Relaxed surfaces of OTi2Ga2 (R-3m)

Miller indices refer to the conventional cell with roughly a = 2.9 Å, c = 27.0 Å. A slab's termination, or an adsorbate's site, needn't be the most stable one. Unless it was free, the lattice is the bulk crystal's, which may come from another functional.

A (01-15) slab (12 Ga, 6 O and 12 Ti atoms), relaxed in r2SCAN with the first 10 atoms held:
30
Lattice="2.9448 0 0 1.4724 10.0496 0 0 0 26.7354" pbc="T T F"
Ti 2.945 7.23 11.972
Ga 1.472 9.55 12.117
O 1.472 5.735 12.212
Ga 1.472 1.919 12.308
Ti 2.945 4.24 12.453
Ti 1.472 6.151 14.283
Ga 2.945 8.472 14.428
O 2.945 4.656 14.523
Ga 2.945 0.841 14.619
Ti 1.472 3.161 14.763
O 1.472 7.915 7.428
Ti 2.945 9.35 7.531
Ga 2.945 1.644 7.613
Ga 1.472 4.115 7.722
Ti 2.945 6.515 7.92
Ti 1.472 8.329 9.63
Ga 1.472 0.6 9.919
O 2.945 6.829 9.932
Ga 2.945 3.057 9.969
Ti 1.472 5.313 10.179
Ti 2.945 5.078 16.556
O 1.472 3.563 16.803
Ga 1.472 7.334 16.767
Ga 2.945 9.791 16.817
Ti 2.945 2.062 17.105
Ti 1.472 3.876 18.816
Ga 2.945 6.276 19.014
Ga 1.472 8.747 19.123
Ti 1.472 1.042 19.205
O 2.945 2.476 19.307

A (0001) slab (4 Ga, 2 O and 4 Ti atoms), relaxed in r2SCAN with the first 4 atoms held:
10
Lattice="2.9448 0 0 -1.4724 2.5503 0 0 0 30.6407" pbc="T T F"
Ti 0 0 12.02
Ga 1.472 0.85 14.184
Ga 0 1.7 16.456
Ti 0 0 18.62
Ga 0 0 7.286
Ti 1.472 0.85 9.423
O 0 1.7 10.73
O 1.472 0.85 19.911
Ti 0 1.7 21.218
Ga 0 0 23.355

A (01-12) slab (12 Ga, 6 O and 12 Ti atoms), relaxed in r2SCAN with the first 12 atoms held:
30
Lattice="2.9448 0 0 0 9.2638 0 0 0 29.3232" pbc="T T F"
Ga 1.472 4.188 11.945
Ga 0 1.799 12.364
Ti 1.472 8.779 12.802
O 0 7.392 13.408
Ti 1.472 6.004 14.014
Ga 0 3.72 14.452
Ga 1.472 1.331 14.871
Ti 0 8.311 15.309
O 1.472 6.923 15.915
Ti 0 5.536 16.521
Ga 1.472 3.252 16.959
Ga 0 0.863 17.378
Ti 1.472 0.594 7.993
Ga 0 2.816 7.989
O 0 8.442 8.189
Ti 1.472 7.243 9.006
Ga 0 4.983 9.256
Ga 1.472 2.305 10.186
Ti 0 0.038 10.252
O 1.472 7.897 10.917
Ti 0 6.459 11.535
Ti 1.472 7.856 17.788
O 0 6.418 18.406
Ga 0 2.746 19.137
Ti 1.472 5.013 19.071
Ga 1.472 0.068 20.067
Ti 0 7.072 20.318
O 1.472 5.873 21.134
Ga 1.472 2.235 21.334
Ti 0 4.457 21.331

A (01-18) slab (12 Ga, 6 O and 12 Ti atoms), relaxed in r2SCAN:
30
Lattice="2.9448 0 0 0 11.3656 0 0 0 26.2817" pbc="T T F"
Ga 0 4.762 7.418
O 0 8.378 8
Ti 1.472 6.911 8.156
Ti 1.472 9.73 8.421
Ga 0 0.594 8.945
Ga 1.472 2.971 9.261
Ti 0 5.175 10.073
O 1.472 6.728 10.17
Ti 0 8.259 10.239
Ga 1.472 10.424 11.028
Ga 0 1.577 11.382
Ti 1.472 3.738 11.972
O 0 5.234 12.171
Ti 1.472 6.723 12.262
Ga 0 8.866 12.92
Ga 1.472 0.131 13.362
Ti 0 2.274 14.02
O 1.472 3.763 14.111
Ti 0 5.259 14.31
Ga 1.472 7.42 14.9
Ga 0 9.938 15.254
Ti 1.472 0.738 16.043
O 0 2.269 16.112
Ti 1.472 3.822 16.209
Ga 0 6.026 17.02
Ga 1.472 8.403 17.337
Ti 0 10.633 17.86
Ti 0 2.086 18.126
O 1.472 0.619 18.282
Ga 1.472 4.235 18.863
